Relaxed surfaces of SrZn2Sb2 (Pnma)

Miller indices refer to the conventional cell with roughly a = 10.4 Å, b = 4.4 Å, c = 11.5 Å. A slab's termination, or an adsorbate's site, needn't be the most stable one. Unless it was free, the lattice is the bulk crystal's, which may come from another functional.

A (001) slab (8 Sb, 4 Sr and 8 Zn atoms), relaxed in r2SCAN+rVV10:
20
Lattice="4.3827 0 0 0 10.352 0 0 0 26.3715" pbc="T T F"
Sb 3.287 1.771 7.707
Zn 3.287 4.259 8.39
Zn 1.096 1.258 8.897
Sb 1.096 5.507 9.1
Sr 3.287 7.913 9.722
Sr 3.287 2.585 11.2
Sb 1.096 10.174 11.177
Zn 1.096 5.751 11.735
Zn 3.287 9.477 12.656
Sb 3.287 6.804 12.851
Sb 1.096 3.548 13.521
Zn 1.096 0.875 13.715
Zn 3.287 4.601 14.636
Sb 3.287 0.178 15.195
Sr 1.096 7.767 15.172
Sr 1.096 2.439 16.65
Sb 3.287 4.844 17.272
Zn 3.287 9.094 17.474
Zn 1.096 6.093 17.982
Sb 1.096 8.581 18.664

A (201) slab (24 Sb, 12 Sr and 24 Zn atoms), relaxed in r2SCAN+rVV10 with the first 27 atoms held:
60
Lattice="4.3827 0 0 0 25.1491 0 0 0 29.598" pbc="T T F"
Sb 1.096 1.134 12.024
Zn 1.096 3.884 12.071
Sb 1.096 22.099 12.417
Sr 1.096 7.391 12.464
Zn 1.096 14.786 12.644
Sb 1.096 12.13 12.737
Zn 3.287 10.541 12.89
Sr 1.096 18.767 13.005
Sb 3.287 16.141 13.147
Zn 3.287 21.58 13.766
Zn 1.096 24.457 13.956
Sb 1.096 4.747 14.575
Sr 3.287 2.121 14.716
Zn 1.096 10.347 14.831
Sb 3.287 8.758 14.984
Zn 3.287 6.102 15.077
Sr 3.287 13.497 15.258
Sb 3.287 23.939 15.304
Zn 3.287 17.004 15.65
Sb 3.287 19.754 15.697
Sb 1.096 15.839 16.741
Zn 1.096 18.589 16.788
Sb 1.096 11.655 17.134
Sr 1.096 22.096 17.181
Zn 1.096 4.342 17.361
Sb 1.096 1.686 17.454
Zn 3.287 0.097 17.607
Sb 1.096 6.963 7.244
Sb 1.096 22.558 7.979
Zn 1.096 0.022 8.241
Sb 3.287 1.422 8.243
Sr 1.096 3.915 8.58
Zn 3.287 21.231 8.586
Zn 3.287 6.602 8.69
Zn 1.096 8.546 9.271
Sb 1.096 15.113 9.802
Zn 3.287 16.508 9.905
Sb 3.287 19.127 10.225
Zn 1.096 20.669 10.15
Sr 3.287 12.782 10.261
Sb 3.287 9.363 10.47
Sr 3.287 23.954 10.649
Zn 3.287 2.235 10.815
Sb 3.287 5.05 10.979
Sr 1.096 8.264 17.59
Sb 3.287 5.697 17.845
Zn 3.287 11.55 18.543
Zn 1.096 14.148 18.801
Sr 3.287 16.966 19.1
Zn 1.096 24.801 19.26
Sb 1.096 19.457 19.457
Zn 3.287 20.849 19.545
Sr 3.287 3.095 19.809
Sb 3.287 23.533 19.899
Sb 3.287 13.785 20.311
Sb 3.287 9.139 20.426
Zn 3.287 6.176 20.48
Sr 1.096 11.467 21.012
Zn 1.096 7.726 21.067
Sb 1.096 5.207 21.719

A (011) slab (24 Sb, 12 Sr and 24 Zn atoms), relaxed in r2SCAN+rVV10:
60
Lattice="10.352 0 0 0 12.2694 0 0 0 28.1507" pbc="T T F"
Sr 7.778 4.467 8.105
Sr 7.75 10.601 8.105
Sb 6.603 1.376 8.305
Sb 8.925 7.51 8.305
Zn 9.04 1.504 9.221
Zn 6.488 7.639 9.221
Sb 0.219 3.599 9.53
Sb 4.957 9.734 9.53
Zn 4.987 2.884 9.714
Zn 0.189 9.019 9.714
Sb 5.458 5.386 10.249
Sb 10.07 11.52 10.249
Zn 9.767 5.977 10.465
Zn 5.761 12.112 10.465
Sb 3.497 1.325 11.121
Sb 1.679 7.459 11.121
Zn 0.862 1.614 11.184
Zn 4.314 7.749 11.184
Sr 7.846 3.237 11.98
Sr 7.682 9.371 11.98
Sr 2.586 4.415 12.117
Sr 2.59 10.55 12.117
Zn 6.069 6.052 12.846
Zn 9.458 12.186 12.846
Sb 6.829 0.174 12.893
Sb 8.699 6.309 12.893
Zn 4.506 1.583 13.531
Zn 0.67 7.717 13.531
Sb 0.295 2.207 13.759
Sb 4.88 8.341 13.759
Sb 5.471 3.928 14.392
Sb 10.056 10.063 14.392
Zn 9.682 4.552 14.62
Zn 5.846 10.687 14.62
Zn 0.893 0.083 15.305
Sb 1.653 5.96 15.258
Zn 4.282 6.218 15.305
Sb 3.523 12.095 15.258
Sr 7.762 1.72 16.033
Sr 7.766 7.855 16.033
Sr 2.67 2.898 16.171
Sr 2.506 9.033 16.171
Zn 6.038 4.52 16.967
Sb 8.673 4.81 17.03
Zn 9.49 10.655 16.967
Sb 6.855 10.945 17.03
Zn 4.591 0.158 17.685
Zn 0.585 6.292 17.685
Sb 0.282 0.749 17.901
Sb 4.894 6.884 17.901
Zn 10.163 3.251 18.437
Zn 5.365 9.385 18.437
Sb 5.395 2.535 18.62
Sb 10.133 8.67 18.62
Zn 3.864 4.63 18.929
Zn 1.312 10.765 18.929
Sb 1.427 4.759 19.845
Sb 3.749 10.894 19.845
Sr 2.602 1.668 20.045
Sr 2.574 7.803 20.045
